Relaxed structures from a DFT study of Mn on Ga's site at the P core of the 30° Shockley partial in GaP (F-43m)

They can include metastable forms and reference structures, such as a clean host or a free molecule. Learned potentials proposed many of the starting structures, and made any amorphous part.

The defect in the perfect supercell (Ga287MnP288, charge -2, net moment 4.6 μB), relaxed in r2SCAN:
576
Lattice="20.0321 -18.8864 0 20.0321 18.8864 0 0 0 15.4207" pbc="T T T"
P 20.031 -16.528 0.001
Ga 22.256 -15.741 0
P 15.58 -13.377 0.002
P 22.256 -13.38 0
Ga 17.806 -12.592 0.001
Ga 24.481 -12.593 -0.001
P 11.129 -10.229 0.001
P 17.805 -10.23 0
P 24.479 -10.233 0
Ga 13.354 -9.443 0.001
Ga 20.031 -9.445 -0.001
P 13.354 -7.082 0
P 20.03 -7.084 -0.001
P 26.692 -7.084 0.008
Ga 8.903 -6.295 0.001
Ga 15.58 -6.296 -0.001
Ga 22.256 -6.298 -0.001
P 8.903 -3.934 0
P 15.58 -3.935 -0.001
P 22.259 -3.936 -0.001
Ga 4.449 -3.148 0.001
Ga 11.129 -3.146 0
P 4.451 -0.788 0.001
P 11.129 -0.786 -0.001
P 24.486 -0.789 -0.001
P 31.156 -0.774 0.01
P 37.837 -0.79 0.001
Ga 6.676 0 0
Ga 13.355 0.002 -0.001
Ga 20.034 -0.001 -0.002
Ga 26.715 -0.004 -0.001
Ga 33.385 -0.001 -0.001
P 6.677 2.36 -0.001
P 20.033 2.359 -0.001
P 26.711 2.359 0.001
P 33.387 2.363 0.003
Ga 22.259 3.147 0
Ga 28.936 3.149 0.001
Ga 35.612 3.148 0.002
Ga 8.903 3.151 -0.001
P 22.258 5.508 0
P 28.935 5.51 0.002
Ga 17.804 6.298 0
Ga 24.484 6.295 0.001
Ga 31.161 6.296 0.002
P 17.805 8.656 0
P 24.484 8.656 0.001
Ga 20.028 9.444 0.001
Ga 26.709 9.444 0.001
Ga 13.365 9.457 0.016
P 13.374 11.788 0.029
P 20.032 11.804 0.001
P 26.71 11.805 0.001
Ga 15.569 12.574 0.018
Ga 22.256 12.589 0.001
P 22.257 14.951 0.001
Ga 17.794 15.731 0.001
Ga 20.028 18.883 0.002
Ga 18.917 -15.741 1.929
P 18.918 -13.38 1.929
P 25.597 -13.378 1.926
Ga 14.467 -12.591 1.929
Ga 21.143 -12.593 1.928
P 14.467 -10.23 1.929
P 21.142 -10.232 1.927
P 27.824 -10.229 1.924
Ga 10.016 -9.443 1.929
Ga 16.693 -9.444 1.928
Ga 23.369 -9.445 1.927
P 10.016 -7.082 1.928
P 16.692 -7.083 1.927
P 23.362 -7.084 1.93
P 30.052 -7.079 1.919
Ga 12.242 -6.295 1.927
Ga 18.918 -6.297 1.926
Ga 25.588 -6.298 1.93
Ga 32.296 -6.313 1.921
P 5.564 -3.934 1.929
P 12.242 -3.934 1.927
P 18.92 -3.937 1.926
P 25.597 -3.936 1.927
P 32.272 -3.942 1.921
Ga 21.147 -3.15 1.926
Ga 27.83 -3.155 1.919
Ga 34.495 -3.157 1.922
Ga 7.79 -3.147 1.928
Ga 14.468 -3.147 1.926
P 1.113 -0.788 1.929
P 7.79 -0.787 1.928
P 14.468 -0.787 1.926
P 21.146 -0.789 1.926
P 27.824 -0.789 1.928
P 34.498 -0.791 1.928
Ga 3.337 -0.001 1.929
Ga 10.016 0.002 1.927
Ga 16.694 -0.001 1.925
Ga 23.373 -0.003 1.926
Ga 30.048 0.007 1.93
Ga 36.721 -0.005 1.927
P 3.338 2.36 1.928
P 10.016 2.361 1.926
P 16.694 2.358 1.926
P 23.372 2.359 1.927
P 30.046 2.368 1.932
P 36.724 2.359 1.929
Ga 5.564 3.149 1.927
Ga 18.92 3.147 1.926
Ga 25.598 3.146 1.928
Ga 32.274 3.148 1.929
Ga 12.242 3.151 1.926
P 12.242 5.508 1.925
P 18.92 5.507 1.927
P 25.597 5.508 1.929
P 32.273 5.51 1.93
Ga 7.792 6.299 1.924
Ga 14.473 6.288 1.933
Ga 21.145 6.295 1.928
Ga 27.822 6.296 1.929
P 14.475 8.638 1.936
P 21.146 8.655 1.928
P 27.823 8.657 1.929
Ga 10.021 9.449 1.919
Ga 16.693 9.442 1.931
Ga 23.37 9.443 1.929
P 16.712 11.802 1.937
P 23.373 11.804 1.929
Ga 18.927 12.588 1.935
Ga 25.596 12.591 1.929
P 18.92 14.95 1.929
Ga 21.142 15.737 1.929
Ga 28.943 -6.3 3.846
Ga 31.168 -3.155 3.847
P 20.031 -16.527 3.856
Ga 22.257 -15.74 3.855
P 15.579 -13.379 3.857
P 22.258 -13.379 3.855
Ga 17.805 -12.593 3.856
Ga 24.484 -12.591 3.854
P 11.128 -10.229 3.857
P 17.804 -10.232 3.855
P 24.484 -10.23 3.854
Ga 13.354 -9.443 3.856
Ga 20.03 -9.445 3.855
Ga 26.712 -9.442 3.852
P 13.354 -7.082 3.855
P 20.028 -7.084 3.855
P 26.71 -7.082 3.853
Ga 8.904 -6.295 3.856
Ga 15.579 -6.296 3.854
Ga 22.254 -6.297 3.856
P 8.903 -3.934 3.855
P 15.58 -3.935 3.854
P 22.258 -3.936 3.854
P 28.937 -3.937 3.853
P 35.611 -3.938 3.855
Ga 24.486 -3.15 3.854
Ga 4.451 -3.148 3.856
Ga 11.129 -3.147 3.855
Ga 17.807 -3.15 3.853
P 4.452 -0.787 3.856
P 11.129 -0.787 3.854
P 17.808 -0.79 3.853
P 24.484 -0.788 3.855
P 31.16 -0.789 3.855
P 37.837 -0.79 3.856
Ga 6.677 0.001 3.855
Ga 13.355 0.001 3.854
Ga 20.033 -0.002 3.853
Ga 26.712 -0.004 3.855
Ga 33.386 -0.005 3.855
P 6.678 2.361 3.855
P 13.355 2.36 3.854
P 20.033 2.359 3.854
P 26.71 2.36 3.856
P 33.386 2.359 3.857
Ga 15.583 3.142 3.856
Ga 22.259 3.146 3.854
Ga 28.934 3.15 3.859
Ga 35.611 3.145 3.856
Ga 8.904 3.151 3.854
P 8.904 5.51 3.853
P 15.585 5.498 3.858
P 22.259 5.507 3.855
P 28.934 5.511 3.858
Ga 11.131 6.3 3.853
Ga 17.808 6.293 3.856
Ga 24.484 6.294 3.856
Ga 31.161 6.296 3.857
P 11.131 8.658 3.852
P 17.811 8.652 3.857
P 24.485 8.656 3.856
Ga 13.36 9.443 3.854
Ga 20.034 9.441 3.857
Ga 26.71 9.444 3.856
P 13.356 11.802 3.866
P 20.042 11.802 3.86
P 26.711 11.805 3.856
Ga 15.582 12.585 3.855
Ga 22.263 12.59 3.859
P 22.259 14.951 3.857
Ga 17.803 15.733 3.856
Ga 20.029 18.884 3.856
Ga 18.917 -15.741 5.784
P 18.918 -13.379 5.783
P 25.597 -13.377 5.782
Ga 14.466 -12.593 5.784
Ga 21.144 -12.592 5.782
P 14.466 -10.231 5.784
P 21.144 -10.231 5.782
P 27.824 -10.229 5.781
Ga 10.016 -9.442 5.784
Ga 16.692 -9.444 5.783
Ga 23.371 -9.444 5.782
P 10.016 -7.082 5.784
P 16.69 -7.083 5.782
P 23.37 -7.083 5.781
P 30.048 -7.081 5.782
Ga 12.241 -6.295 5.783
Ga 18.915 -6.297 5.782
Ga 25.6 -6.298 5.781
Ga 32.279 -6.299 5.783
P 5.566 -3.934 5.784
P 12.242 -3.935 5.782
P 18.919 -3.936 5.781
P 25.598 -3.936 5.782
P 32.272 -3.936 5.784
Ga 27.828 -3.153 5.782
Ga 34.499 -3.155 5.784
Ga 7.79 -3.146 5.783
Ga 14.467 -3.148 5.782
Ga 21.146 -3.149 5.781
P 1.112 -0.788 5.784
P 7.791 -0.786 5.783
P 14.468 -0.788 5.782
P 21.145 -0.788 5.782
P 27.823 -0.79 5.783
P 34.498 -0.79 5.784
Ga 3.337 0 5.784
Ga 10.016 0.002 5.782
Ga 16.695 -0.005 5.781
Ga 23.372 -0.002 5.782
Ga 30.051 -0.005 5.784
Ga 36.723 -0.004 5.785
P 3.338 2.36 5.783
P 10.016 2.362 5.782
P 16.697 2.352 5.782
P 23.371 2.36 5.783
P 30.047 2.36 5.784
P 36.724 2.358 5.784
Ga 5.564 3.149 5.782
Ga 12.243 3.15 5.781
Ga 18.921 3.144 5.782
Ga 25.597 3.146 5.783
Ga 32.273 3.145 5.784
P 12.243 5.509 5.782
P 18.923 5.504 5.783
P 25.597 5.508 5.784
P 32.273 5.508 5.784
Ga 7.792 6.298 5.781
Ga 14.471 6.293 5.782
Ga 21.147 6.293 5.783
Ga 27.821 6.298 5.784
P 14.47 8.651 5.782
P 21.149 8.654 5.784
P 27.822 8.659 5.784
Ga 10.021 9.445 5.782
Ga 16.695 9.441 5.783
Ga 23.373 9.442 5.784
P 16.698 11.802 5.784
P 23.378 11.803 5.785
Ga 18.921 12.588 5.784
Ga 25.601 12.592 5.784
P 18.919 14.95 5.785
Ga 21.143 15.736 5.784
P 20.031 -16.527 7.711
Ga 22.257 -15.74 7.711
P 15.579 -13.379 7.711
P 22.257 -13.379 7.71
Ga 17.805 -12.593 7.711
Ga 24.484 -12.591 7.71
P 11.128 -10.229 7.712
P 17.804 -10.232 7.71
P 24.484 -10.23 7.709
Ga 13.354 -9.443 7.711
Ga 20.03 -9.445 7.709
Ga 26.712 -9.442 7.711
P 13.354 -7.082 7.711
P 20.027 -7.084 7.707
P 26.71 -7.082 7.71
Ga 8.904 -6.295 7.712
Ga 15.579 -6.296 7.71
Ga 22.253 -6.297 7.706
Ga 28.942 -6.3 7.718
P 8.903 -3.934 7.711
P 15.58 -3.935 7.71
P 22.258 -3.936 7.708
P 28.937 -3.937 7.712
P 35.611 -3.938 7.714
Ga 24.486 -3.15 7.71
Ga 31.167 -3.155 7.72
Ga 4.451 -3.148 7.712
Ga 11.129 -3.147 7.71
Ga 17.807 -3.15 7.71
P 4.452 -0.787 7.711
P 11.129 -0.787 7.71
P 17.807 -0.79 7.71
P 24.484 -0.788 7.709
P 31.16 -0.789 7.712
P 37.837 -0.79 7.713
Ga 6.677 0.001 7.71
Ga 13.355 0.001 7.709
Ga 20.033 -0.002 7.71
Ga 26.712 -0.004 7.711
Ga 33.386 -0.005 7.714
P 6.678 2.361 7.71
P 13.355 2.36 7.709
P 20.033 2.359 7.711
P 26.71 2.359 7.711
P 33.386 2.359 7.712
Ga 15.583 3.142 7.707
Ga 22.259 3.146 7.711
Ga 28.935 3.15 7.709
Ga 35.611 3.145 7.712
Ga 8.904 3.151 7.709
P 8.904 5.51 7.71
P 15.585 5.498 7.706
P 22.259 5.507 7.712
P 28.934 5.511 7.711
Ga 11.131 6.3 7.71
Ga 17.808 6.293 7.709
Ga 24.484 6.294 7.712
Ga 31.161 6.295 7.712
P 11.13 8.658 7.711
P 17.811 8.652 7.71
P 24.485 8.656 7.713
Ga 13.36 9.443 7.71
Ga 20.034 9.441 7.71
Ga 26.71 9.444 7.713
P 13.356 11.802 7.7
P 20.042 11.802 7.708
P 26.712 11.805 7.713
Ga 15.582 12.585 7.712
Ga 22.263 12.59 7.71
P 22.259 14.951 7.712
Ga 17.803 15.733 7.713
Ga 20.029 18.884 7.712
Ga 18.917 -15.741 9.639
P 18.918 -13.38 9.638
P 25.597 -13.378 9.637
Ga 14.467 -12.591 9.639
Ga 21.143 -12.593 9.637
P 14.467 -10.23 9.638
P 21.142 -10.232 9.636
P 27.823 -10.229 9.638
Ga 10.016 -9.443 9.639
Ga 16.693 -9.444 9.638
Ga 23.369 -9.445 9.636
P 10.016 -7.082 9.639
P 16.692 -7.083 9.637
P 23.362 -7.084 9.632
P 30.052 -7.08 9.644
Ga 12.242 -6.295 9.639
Ga 18.918 -6.297 9.637
Ga 25.587 -6.298 9.633
Ga 32.295 -6.313 9.645
P 5.564 -3.935 9.639
P 12.242 -3.934 9.638
P 18.92 -3.937 9.637
P 25.597 -3.936 9.636
P 32.271 -3.942 9.646
Ga 21.147 -3.15 9.637
Ga 27.83 -3.155 9.646
Ga 34.495 -3.157 9.646
Ga 7.789 -3.147 9.639
Ga 14.468 -3.147 9.637
P 1.113 -0.788 9.639
P 7.79 -0.787 9.638
P 14.468 -0.787 9.637
P 21.146 -0.789 9.637
P 27.824 -0.789 9.638
P 34.498 -0.791 9.641
Ga 3.337 -0.001 9.639
Ga 10.015 0.001 9.637
Ga 16.694 -0.001 9.637
Ga 23.373 -0.003 9.638
Ga 30.048 0.007 9.637
Ga 36.721 -0.005 9.642
P 3.339 2.36 9.638
P 10.016 2.361 9.637
P 16.694 2.358 9.638
P 23.372 2.359 9.639
P 30.046 2.368 9.636
P 36.724 2.359 9.64
Ga 5.564 3.149 9.638
Ga 18.919 3.147 9.638
Ga 25.598 3.146 9.639
Ga 32.274 3.148 9.639
Ga 12.242 3.151 9.637
P 12.242 5.508 9.638
P 18.92 5.507 9.639
P 25.597 5.508 9.64
P 32.273 5.51 9.639
Ga 7.791 6.299 9.638
Ga 14.472 6.288 9.63
Ga 21.145 6.295 9.639
Ga 27.822 6.296 9.639
P 14.474 8.638 9.629
P 21.146 8.655 9.64
P 27.823 8.657 9.64
Ga 10.021 9.449 9.644
Ga 16.693 9.442 9.635
Ga 23.37 9.443 9.64
P 16.711 11.802 9.631
P 23.372 11.804 9.64
Ga 18.926 12.588 9.634
Ga 25.596 12.591 9.64
P 18.919 14.95 9.641
Ga 21.142 15.737 9.64
Ga 13.365 9.457 11.548
P 13.372 11.788 11.539
P 20.031 -16.528 11.566
Ga 22.256 -15.741 11.566
P 15.58 -13.377 11.566
P 22.255 -13.38 11.565
Ga 17.806 -12.592 11.566
Ga 24.481 -12.593 11.565
P 11.129 -10.229 11.567
P 17.805 -10.231 11.565
P 24.479 -10.233 11.563
Ga 13.355 -9.443 11.566
Ga 20.031 -9.445 11.565
Ga 26.707 -9.443 11.566
P 13.354 -7.082 11.566
P 20.03 -7.084 11.564
P 26.691 -7.084 11.555
Ga 8.903 -6.295 11.567
Ga 15.58 -6.296 11.565
Ga 22.256 -6.298 11.564
Ga 28.926 -6.313 11.583
P 8.903 -3.934 11.566
P 15.58 -3.935 11.565
P 22.259 -3.936 11.564
P 28.942 -3.942 11.567
P 35.607 -3.942 11.572
Ga 24.488 -3.152 11.566
Ga 4.449 -3.149 11.567
Ga 11.129 -3.146 11.565
Ga 17.807 -3.149 11.564
Ga 31.173 -3.14 11.585
P 4.451 -0.788 11.566
P 11.129 -0.786 11.565
P 17.807 -0.789 11.565
P 24.486 -0.789 11.565
P 31.156 -0.775 11.558
P 37.837 -0.79 11.568
Ga 6.676 0 11.565
Ga 13.355 0.002 11.564
Ga 20.034 -0.001 11.565
Ga 26.714 -0.004 11.567
Ga 33.385 -0.001 11.57
P 6.677 2.36 11.565
P 13.354 2.361 11.565
P 20.033 2.359 11.565
P 26.711 2.359 11.566
P 33.387 2.363 11.566
Ga 15.581 3.149 11.565
Ga 22.259 3.147 11.566
Ga 28.936 3.149 11.567
Ga 35.612 3.148 11.567
Ga 8.903 3.151 11.564
P 8.904 5.508 11.565
P 15.58 5.507 11.566
P 22.258 5.508 11.567
P 28.935 5.51 11.567
Ga 11.129 6.307 11.565
Ga 17.804 6.297 11.565
Ga 24.484 6.295 11.567
Ga 31.161 6.296 11.567
P 11.132 8.662 11.57
P 17.805 8.656 11.567
P 24.484 8.656 11.567
Ga 20.028 9.443 11.566
Ga 26.709 9.444 11.567
P 20.032 11.804 11.568
P 26.71 11.805 11.567
Ga 15.568 12.573 11.55
Ga 22.256 12.589 11.568
P 22.257 14.951 11.568
Ga 17.794 15.731 11.568
Ga 20.028 18.883 11.567
Ga 18.92 -15.737 13.494
P 18.919 -13.377 13.494
P 25.589 -13.387 13.492
Ga 14.467 -12.591 13.494
Ga 21.145 -12.591 13.493
P 14.467 -10.23 13.494
P 21.143 -10.231 13.492
P 27.81 -10.247 13.492
Ga 10.016 -9.443 13.494
Ga 16.693 -9.444 13.493
Ga 23.37 -9.445 13.492
Ga 30.028 -9.429 13.492
P 10.016 -7.082 13.494
P 16.692 -7.083 13.493
P 23.366 -7.084 13.492
P 30.012 -7.098 13.491
Ga 12.242 -6.294 13.493
Ga 18.918 -6.297 13.492
Ga 25.596 -6.301 13.492
Mn 32.274 -6.301 13.495
P 5.564 -3.935 13.494
P 12.242 -3.934 13.493
P 18.92 -3.936 13.492
P 25.6 -3.938 13.492
P 32.274 -3.902 13.494
Ga 21.147 -3.15 13.492
Ga 27.833 -3.157 13.493
Ga 7.789 -3.147 13.494
Ga 14.468 -3.147 13.492
Ga 34.477 -3.14 13.494
P 1.11 -0.79 13.495
P 7.79 -0.787 13.493
P 14.468 -0.787 13.492
P 21.146 -0.789 13.492
P 27.825 -0.791 13.493
P 34.509 -0.775 13.495
Ga 3.334 -0.004 13.494
Ga 10.015 0.003 13.492
Ga 16.694 0 13.492
Ga 23.374 -0.003 13.492
Ga 30.053 -0.001 13.494
Ga 36.726 0.006 13.495
P 3.335 2.356 13.493
P 10.016 2.362 13.492
P 16.694 2.359 13.492
P 23.372 2.359 13.493
P 30.047 2.363 13.495
P 36.728 2.367 13.495
Ga 5.559 3.143 13.493
Ga 18.919 3.148 13.492
Ga 25.599 3.146 13.494
Ga 32.274 3.147 13.495
Ga 12.242 3.153 13.492
P 12.242 5.511 13.492
P 18.919 5.508 13.493
P 25.597 5.508 13.494
P 32.274 5.509 13.495
Ga 7.781 6.289 13.492
Ga 14.467 6.307 13.492
Ga 21.144 6.296 13.494
Ga 27.822 6.296 13.495
P 14.462 8.66 13.493
P 21.145 8.656 13.494
P 27.822 8.657 13.495
Ga 16.684 9.448 13.493
Ga 23.369 9.443 13.495
P 16.686 11.806 13.494
P 23.372 11.804 13.495
Ga 18.907 12.586 13.495
Ga 25.596 12.591 13.495
P 18.915 14.949 13.495
Ga 21.138 15.734 13.495
Ga 26.707 -9.443 15.417
Ga 28.927 -6.313 15.401
P 28.943 -3.942 15.419
P 35.607 -3.942 15.417
Ga 24.488 -3.152 15.419
Ga 17.807 -3.149 15.419
Ga 31.173 -3.139 15.402
P 17.807 -0.789 15.419
P 13.355 2.361 15.419
Ga 15.581 3.149 15.419
P 8.904 5.509 15.419
P 15.58 5.507 15.419
Ga 11.129 6.308 15.418
P 11.132 8.662 15.414
